Relaxed structures from a DFT study of Ag on Zn's site next to interstitial Zn in ZnO (P63mc)

They can include metastable forms, forms that only their symmetry keeps from distorting, and reference structures, such as a clean host or a free molecule. Many lattices were held, and may come from another functional. Learned potentials proposed many of the starting structures, and made any amorphous part.

A supercell with the defect (1 Ag, 70 O and 70 Zn atoms, charge +1), relaxed in r2SCAN:
141
Lattice="0 11.2078 -5.2115 8.0885 -8.4059 -5.2115 -8.0885 -8.4059 -5.2115" pbc="T T T"
O 0 -3.712 -13.692
O 0 -9.346 -13.585
Zn -1.609 -4.63 -13.083
Zn 1.61 -4.63 -13.083
Zn 0 -7.471 -13.034
Zn -3.245 -1.873 -13.042
Zn 0 -1.852 -13.039
Zn 3.245 -1.873 -13.042
O 0 -13.068 -11.076
O -1.694 -10.334 -11.123
O 1.694 -10.335 -11.123
O -1.617 -4.598 -11.097
O 1.616 -4.598 -11.097
O -3.231 -1.846 -11.068
O 0 -1.844 -11.063
O 3.23 -1.846 -11.068
O -1.596 0.944 -11.071
O 1.596 0.944 -11.07
O 0 -7.5 -10.981
O -4.84 0.96 -11.039
O 4.84 0.959 -11.039
Zn 0 -9.576 -10.672
Zn -1.733 -6.451 -10.61
Zn 1.734 -6.451 -10.609
Zn 0 -14.935 -10.457
Zn -1.636 -12.186 -10.432
Zn 1.636 -12.186 -10.432
Zn -3.243 -3.692 -10.423
Zn 0 -3.697 -10.43
Zn 3.243 -3.692 -10.422
Zn -4.834 -0.911 -10.431
Zn -1.617 -0.922 -10.423
Zn 1.617 -0.923 -10.423
Zn 4.834 -0.912 -10.431
Zn -6.465 1.871 -10.407
Zn -3.206 1.871 -10.423
Zn 3.207 1.871 -10.423
Zn 6.466 1.871 -10.407
Zn 0 1.799 -10.314
Zn 0.001 -7.646 -8.919
O 0 -9.507 -8.629
O -1.638 -6.508 -8.594
O 1.638 -6.509 -8.593
O -1.628 -12.158 -8.462
O 1.628 -12.158 -8.462
O -3.211 -9.328 -8.452
O 3.211 -9.328 -8.452
O -6.471 -3.768 -8.482
O 6.47 -3.768 -8.481
O -4.834 -0.932 -8.46
O 4.834 -0.932 -8.46
O -4.844 4.669 -8.465
O 4.845 4.669 -8.465
O -4.834 -6.56 -8.413
O 4.835 -6.56 -8.413
O -3.263 -3.716 -8.449
O 0 -3.735 -8.447
O 3.262 -3.716 -8.448
O -1.621 -0.949 -8.449
O 1.621 -0.949 -8.449
O -6.472 1.872 -8.408
O -3.218 1.87 -8.448
O 3.219 1.87 -8.448
O 6.472 1.872 -8.408
O 0 1.775 -8.326
O -1.7 4.722 -8.225
O 1.701 4.721 -8.226
Zn -6.431 -1.908 -7.896
Zn 6.431 -1.908 -7.896
Zn -4.828 0.923 -7.854
Zn 4.829 0.922 -7.854
Zn 0 3.718 -7.905
Zn -1.617 -10.296 -7.827
Zn 1.617 -10.296 -7.827
Zn -4.834 -10.249 -7.807
Zn 4.835 -10.25 -7.807
Zn -3.199 -7.468 -7.818
Zn 3.199 -7.469 -7.817
Zn -4.866 -4.684 -7.827
Zn 4.865 -4.684 -7.827
Zn -1.667 -4.603 -7.843
Zn 1.666 -4.605 -7.843
Zn -3.235 -1.856 -7.799
Zn 0 -1.852 -7.803
Zn 3.234 -1.857 -7.799
Zn -1.639 0.904 -7.766
Zn 1.64 0.904 -7.766
Zn -3.294 3.701 -7.736
Zn 3.294 3.701 -7.736
Zn -1.623 6.607 -7.734
Zn 1.623 6.607 -7.734
Ag -0.003 -6.428 -6.853
O -4.814 0.908 -5.875
O 4.814 0.908 -5.875
O 0 3.717 -5.872
O -6.472 -7.48 -5.836
O -3.212 -7.466 -5.842
O 3.213 -7.466 -5.841
O 6.472 -7.48 -5.836
O -4.831 -4.688 -5.85
O -1.626 -4.691 -5.824
O 1.625 -4.691 -5.824
O 4.83 -4.688 -5.85
O -3.221 -1.875 -5.829
O 0 -1.89 -5.832
O 3.221 -1.875 -5.829
O -1.623 0.907 -5.794
O 1.624 0.907 -5.794
O -3.266 3.71 -5.778
O 3.266 3.709 -5.778
O -1.618 6.562 -5.764
O 1.618 6.561 -5.764
O 0 9.341 -5.795
Zn -1.606 4.649 -5.261
Zn 1.606 4.649 -5.261
Zn -4.855 -6.551 -5.231
Zn 4.856 -6.551 -5.231
Zn -3.245 -3.732 -5.195
Zn 0 -3.735 -5.17
Zn 3.244 -3.732 -5.195
Zn -1.606 -0.955 -5.178
Zn 1.606 -0.955 -5.178
Zn -4.842 -0.947 -5.214
Zn 4.842 -0.947 -5.214
Zn -3.221 1.845 -5.17
Zn 3.221 1.845 -5.17
Zn 0 1.87 -5.225
Zn 0 7.482 -5.153
O 0.001 -7.475 -5.007
Zn -1.779 -6.507 -4.944
Zn 1.779 -6.507 -4.945
O -3.237 -3.711 -3.223
O 0 -3.726 -3.203
O 3.237 -3.71 -3.223
O -1.617 -0.946 -3.207
O 1.617 -0.946 -3.207
O 0 1.853 -3.234
Zn 0 -1.857 -2.562
Zn -1.614 0.927 -2.608
Zn 1.614 0.927 -2.608
Zn 0 3.726 -2.636
